Relaxed structures: F-43m BP(111)B on P63/mmc InGaO3(0001)

4 cells of BP(111)B on 4 of InGaO3(0001), with [1-10] along [11-20]; the film is strained by +3.8% and +3.8% in the plane and −0.8% along its normal. The learned potential PET-MAD placed the film on the substrate, for up to three pairs of terminations. DFT then relaxed up to 6 Å on each side of the interface, with the rest of the substrate held and the rest of the film rigid, and the same atoms of each slab alone.

The interface (36 B, 12 Ga, 12 In, 36 O and 36 P atoms), relaxed in r2SCAN+rVV10:
132
Lattice="-6.643 0 0 3.3215 -5.753 0 0 0 56" pbc="T T F"
O -2.057 -3.109 7.185
O -3.718 -0.233 7.185
Ga -1.288 -4.582 7.886
Ga -2.949 -1.706 7.886
O -1.617 -4.769 9.667
O 1.619 -4.818 9.75
O -3.278 -1.892 9.667
O -0.042 -1.941 9.75
In 1.618 -2.9 10.705
In -0.043 -0.024 10.705
In 0.03 -5.734 10.862
In -1.631 -2.858 10.862
O -3.312 -3.828 11.792
O -4.972 -0.952 11.792
O -0.011 -3.84 11.869
O -1.672 -0.963 11.869
Ga -3.322 -3.835 13.786
Ga 0 -3.835 13.786
O -1.661 -2.877 13.786
O 1.661 -2.877 13.786
Ga -4.982 -0.959 13.786
Ga -1.661 -0.959 13.786
O -3.322 0 13.786
O 0 0 13.786
O -3.322 -3.835 15.741
O 0 -3.835 15.741
O -4.982 -0.959 15.741
O -1.661 -0.959 15.741
In -1.661 -2.877 16.793
In 1.661 -2.877 16.793
In -3.322 0 16.793
In 0 0 16.793
O -1.661 -4.794 17.845
O 1.661 -4.794 17.845
O -3.322 -1.918 17.845
O 0 -1.918 17.845
Ga -1.661 -4.794 19.8
Ga 1.661 -4.794 19.8
O -1.661 -2.877 19.8
O 1.661 -2.877 19.8
Ga -3.322 -1.918 19.8
Ga 0 -1.918 19.8
O -3.322 0 19.8
O 0 0 19.8
O -3.385 -1.915 21.658
O -1.632 -4.793 21.827
O 1.646 -4.751 21.826
O 0.062 -1.948 21.798
In -1.704 -2.806 22.605
In -4.932 -2.87 22.785
In -3.31 -0.054 22.761
In -0.041 -0.025 23.097
O -1.767 -1.054 23.709
O -3.207 -3.641 23.796
O -4.851 -1.055 23.838
O -0.678 -4.673 25.091
O 1.253 -3.373 25.157
O 3.282 -5.699 25.307
Ga -3.591 -3.919 25.604
Ga -4.983 -0.508 25.62
B 0.214 -3.962 25.804
P -1.576 -0.871 27.744
P 0.102 -3.775 27.807
P -3.209 -3.724 27.874
P -4.863 -0.869 27.888
B -3.255 -5.679 28.45
B -1.549 -2.751 28.433
B 0.134 -5.687 28.481
B -4.889 -2.797 28.454
P -3.223 -5.661 30.421
P 0.1 -5.661 30.436
P -4.889 -2.788 30.428
P -1.554 -2.794 30.413
B -1.561 -4.706 31.068
B 1.76 -4.707 31.061
B -3.218 -1.83 31.052
B 0.096 -1.826 31.056
P -1.561 -4.705 33.025
P 1.76 -4.705 33.025
P -3.222 -1.829 33.025
P 0.1 -1.829 33.025
B -3.221 -3.747 33.655
B 0.1 -3.747 33.655
B -4.882 -0.87 33.655
B -1.56 -0.87 33.655
P -3.222 -3.747 35.617
P 0.1 -3.747 35.617
P -4.883 -0.87 35.617
P -1.561 -0.87 35.617
B -3.221 -5.664 36.247
B 0.1 -5.664 36.247
B -4.882 -2.788 36.247
B -1.561 -2.788 36.247
P -3.222 -5.664 38.209
P 0.1 -5.664 38.209
P -4.883 -2.788 38.209
P -1.561 -2.788 38.209
B -1.561 -4.705 38.839
B 1.761 -4.705 38.839
B -3.221 -1.829 38.839
B 0.1 -1.829 38.839
P -1.561 -4.705 40.801
P 1.76 -4.705 40.801
P -3.222 -1.829 40.801
P 0.1 -1.829 40.801
B -3.221 -3.747 41.431
B 0.1 -3.747 41.431
B -4.882 -0.87 41.431
B -1.56 -0.87 41.431
P -3.222 -3.747 43.393
P 0.1 -3.747 43.393
P -4.883 -0.87 43.393
P -1.561 -0.87 43.393
B -3.221 -5.664 44.023
B 0.1 -5.664 44.023
B -4.882 -2.788 44.023
B -1.561 -2.788 44.023
P -3.223 -5.657 45.988
P 0.099 -5.665 45.988
P -4.88 -2.791 45.987
P -1.568 -2.789 45.988
B -1.566 -4.702 46.625
B 1.763 -4.703 46.626
B -3.225 -1.834 46.623
B 0.097 -1.826 46.577
P 0.092 -1.821 48.613
P -1.599 -4.679 48.673
P 1.782 -4.683 48.673
P -3.231 -1.847 48.666
B 0.092 -3.816 48.829
B -4.828 -0.823 48.826
B -1.635 -0.825 48.829

The strained slab of F-43m BP(111)B alone (36 B and 36 P atoms), relaxed in r2SCAN+rVV10:
72
Lattice="-6.643 0 0 3.3215 -5.753 0 0 0 35.84" pbc="T T F"
B 0.128 -5.643 7.02
P -3.194 -3.726 7.58
P 0.128 -3.808 7.792
P -4.783 -0.809 7.792
P -1.605 -0.809 7.793
B -3.194 -5.551 8.351
B -4.775 -2.814 8.351
B -1.614 -2.814 8.351
B 0.127 -5.643 8.735
P -3.196 -5.648 10.363
P -4.858 -2.766 10.363
P -1.531 -2.767 10.363
P 0.126 -5.645 10.57
B 0.127 -1.81 11.025
B -1.554 -4.675 11.055
B 1.807 -4.674 11.055
B -3.195 -1.832 11.055
P -1.535 -4.687 13.015
P 1.786 -4.687 13.015
P -3.196 -1.811 13.015
P 0.126 -1.811 13.015
B -3.195 -3.728 13.645
B 0.126 -3.728 13.645
B -4.856 -0.852 13.645
B -1.535 -0.852 13.645
P -3.196 -3.728 15.607
P 0.126 -3.728 15.607
P -4.857 -0.852 15.607
P -1.535 -0.852 15.607
B -3.195 -5.646 16.237
B 0.126 -5.646 16.237
B -4.856 -2.77 16.237
B -1.535 -2.77 16.237
P -3.196 -5.646 18.199
P 0.126 -5.646 18.199
P -4.857 -2.77 18.199
P -1.535 -2.77 18.199
B -1.535 -4.687 18.829
B 1.787 -4.687 18.829
B -3.195 -1.811 18.829
B 0.126 -1.811 18.829
P -1.535 -4.687 20.791
P 1.786 -4.687 20.791
P -3.196 -1.811 20.791
P 0.126 -1.811 20.791
B -3.195 -3.728 21.422
B 0.126 -3.728 21.422
B -4.856 -0.852 21.422
B -1.535 -0.852 21.422
P -3.196 -3.728 23.384
P 0.126 -3.728 23.384
P -4.857 -0.852 23.384
P -1.535 -0.852 23.384
B -3.195 -5.646 24.014
B 0.126 -5.646 24.014
B -4.856 -2.77 24.014
B -1.535 -2.77 24.014
P -3.197 -5.639 25.978
P 0.125 -5.646 25.978
P -4.855 -2.772 25.977
P -1.542 -2.771 25.978
B -1.54 -4.684 26.616
B 1.789 -4.685 26.616
B -3.199 -1.816 26.613
B 0.123 -1.808 26.567
P 0.118 -1.803 28.604
P -1.574 -4.661 28.663
P 1.808 -4.665 28.663
P -3.205 -1.829 28.656
B 0.118 -3.798 28.82
B -4.802 -0.805 28.817
B -1.609 -0.807 28.819

The interface (36 B, 12 Ga, 12 In, 36 O and 36 P atoms), relaxed in r2SCAN+rVV10:
132
Lattice="-6.643 0 0 3.3215 -5.753 0 0 0 57.6" pbc="T T F"
O -2.057 -3.109 7.079
O -3.718 -0.233 7.079
Ga -1.288 -4.582 7.779
Ga -2.949 -1.706 7.779
O -1.617 -4.769 9.561
O 1.619 -4.818 9.643
O -3.278 -1.892 9.561
O -0.042 -1.941 9.643
In 1.618 -2.9 10.599
In -0.043 -0.024 10.599
In 0.03 -5.734 10.755
In -1.631 -2.858 10.755
O -3.312 -3.828 11.686
O -4.972 -0.952 11.686
O -0.011 -3.84 11.762
O -1.672 -0.963 11.762
Ga -3.322 -3.835 13.68
Ga 0 -3.835 13.68
O -1.661 -2.877 13.68
O 1.661 -2.877 13.68
Ga -4.982 -0.959 13.68
Ga -1.661 -0.959 13.68
O -3.322 0 13.68
O 0 0 13.68
O -3.322 -3.835 15.635
O 0 -3.835 15.635
O -4.982 -0.959 15.635
O -1.661 -0.959 15.635
In -1.661 -2.877 16.686
In 1.661 -2.877 16.686
In -3.322 0 16.686
In 0 0 16.686
O -1.661 -4.794 17.738
O 1.661 -4.794 17.738
O -3.322 -1.918 17.738
O 0 -1.918 17.738
Ga -1.661 -4.794 19.693
Ga 1.661 -4.794 19.693
O -1.661 -2.877 19.693
O 1.661 -2.877 19.693
Ga -3.322 -1.918 19.693
Ga 0 -1.918 19.693
O -3.322 0 19.693
O 0 0 19.693
O 1.693 -4.781 21.614
O 0.029 -1.898 21.614
O -1.693 -4.814 21.676
O -3.353 -1.937 21.682
In 1.626 -2.898 22.641
In 0.042 -5.725 22.736
In -1.614 -2.856 22.736
In -0.039 -0.024 22.651
O 0.026 -3.822 23.689
O -1.652 -0.955 23.71
O -3.308 -3.857 23.844
O -4.993 -0.938 23.844
Ga -3.547 -3.815 25.627
Ga -5.076 -1.167 25.627
O -0.101 -0.06 26.094
O 1.653 -2.883 26.167
P -2.136 -3.137 27.463
P -3.784 -0.283 27.463
P -0.46 -0.268 27.667
B -2.164 -1.251 28.207
B -1.143 -4.497 28.43
B -3.103 -4.454 28.547
B -5.407 -0.463 28.547
P -2.109 -1.217 30.231
P -0.491 -4.119 30.28
P -3.714 -4.114 30.351
P -5.419 -1.161 30.351
B 1.217 -5.055 30.897
B -3.756 -2.17 30.918
B -0.449 -2.172 30.897
B -2.093 -5.045 31.071
P -2.099 -5.048 32.925
P 1.222 -5.048 32.925
P -3.76 -2.171 32.925
P -0.439 -2.171 32.925
B -2.099 -3.13 33.555
B 1.222 -3.13 33.555
B -3.76 -0.253 33.555
B -0.438 -0.253 33.555
P -2.099 -3.13 35.517
P 1.222 -3.13 35.517
P -3.76 -0.254 35.517
P -0.439 -0.254 35.517
B -3.76 -4.089 36.147
B -0.438 -4.089 36.147
B -5.421 -1.212 36.147
B -2.099 -1.212 36.147
P -3.76 -4.089 38.11
P -0.439 -4.089 38.11
P -5.421 -1.213 38.11
P -2.099 -1.213 38.11
B -2.099 -5.048 38.739
B 1.222 -5.048 38.739
B -3.76 -2.171 38.739
B -0.438 -2.171 38.739
P -2.099 -5.048 40.702
P 1.222 -5.048 40.702
P -3.76 -2.171 40.702
P -0.439 -2.171 40.702
B -2.099 -3.13 41.332
B 1.222 -3.13 41.332
B -3.76 -0.253 41.332
B -0.438 -0.253 41.332
P -2.099 -3.13 43.294
P 1.222 -3.13 43.294
P -3.76 -0.254 43.294
P -0.439 -0.254 43.294
B -3.76 -4.089 43.924
B -0.438 -4.089 43.924
B -5.421 -1.212 43.924
B -2.099 -1.212 43.924
P -3.762 -4.111 45.88
P -0.442 -4.092 45.94
P -5.444 -1.204 45.88
P -2.084 -1.204 45.878
B -3.763 -2.173 46.294
B -2.1 -5.049 46.578
B 1.218 -5.049 46.577
B -0.443 -2.178 46.576
P -3.768 -2.177 48.156
P -2.109 -5.053 48.677
P 1.216 -5.054 48.675
P -0.448 -2.173 48.675
B -0.445 -0.259 48.875
B -2.295 -3.026 49.128
B 1.403 -3.027 49.128
B -3.769 -0.478 49.128
P -3.765 -2.173 50.533

The strained slab of F-43m BP(111)B alone (36 B and 36 P atoms), relaxed in r2SCAN+rVV10:
72
Lattice="-6.643 0 0 3.3215 -5.753 0 0 0 36" pbc="T T F"
P -2.101 -3.089 6.565
P -3.72 -0.284 6.565
P -0.481 -0.284 6.565
B -3.324 -4.348 7.341
B -0.878 -4.348 7.342
B -5.422 -0.714 7.341
B -2.1 -1.219 7.353
P -3.77 -4.088 9.228
P -0.429 -4.088 9.229
P -5.421 -1.23 9.228
P -2.1 -1.218 9.261
B -2.099 -5.054 9.871
B 1.222 -5.058 9.866
B -3.757 -2.175 9.866
B -0.442 -2.175 9.866
P -2.1 -5.053 11.836
P 1.222 -5.053 11.836
P -3.761 -2.177 11.836
P -0.439 -2.177 11.836
B -2.1 -3.135 12.466
B 1.222 -3.135 12.466
B -3.76 -0.259 12.466
B -0.439 -0.259 12.466
P -2.1 -3.135 14.428
P 1.222 -3.135 14.428
P -3.761 -0.259 14.428
P -0.439 -0.259 14.428
B -3.76 -4.094 15.058
B -0.439 -4.094 15.058
B -5.421 -1.217 15.058
B -2.1 -1.217 15.058
P -3.761 -4.094 17.02
P -0.439 -4.094 17.02
P -5.421 -1.218 17.02
P -2.1 -1.218 17.02
B -2.1 -5.053 17.65
B 1.222 -5.053 17.65
B -3.76 -2.176 17.65
B -0.439 -2.176 17.65
P -2.1 -5.053 19.613
P 1.222 -5.053 19.613
P -3.761 -2.177 19.613
P -0.439 -2.177 19.613
B -2.1 -3.135 20.242
B 1.222 -3.135 20.242
B -3.76 -0.259 20.242
B -0.439 -0.259 20.242
P -2.1 -3.135 22.205
P 1.222 -3.135 22.205
P -3.761 -0.259 22.205
P -0.439 -0.259 22.205
B -3.76 -4.094 22.835
B -0.439 -4.094 22.835
B -5.421 -1.217 22.835
B -2.1 -1.217 22.835
P -3.763 -4.117 24.79
P -5.444 -1.209 24.79
P -2.085 -1.209 24.789
P -0.442 -4.097 24.851
B -3.764 -2.179 25.204
B -2.1 -5.054 25.489
B 1.217 -5.054 25.488
B -0.444 -2.183 25.487
P -3.769 -2.183 27.067
P -2.109 -5.058 27.587
P 1.215 -5.059 27.585
P -0.448 -2.178 27.585
B -0.446 -0.264 27.785
B -2.296 -3.031 28.039
B 1.403 -3.032 28.039
B -3.769 -0.484 28.039
P -3.766 -2.178 29.444
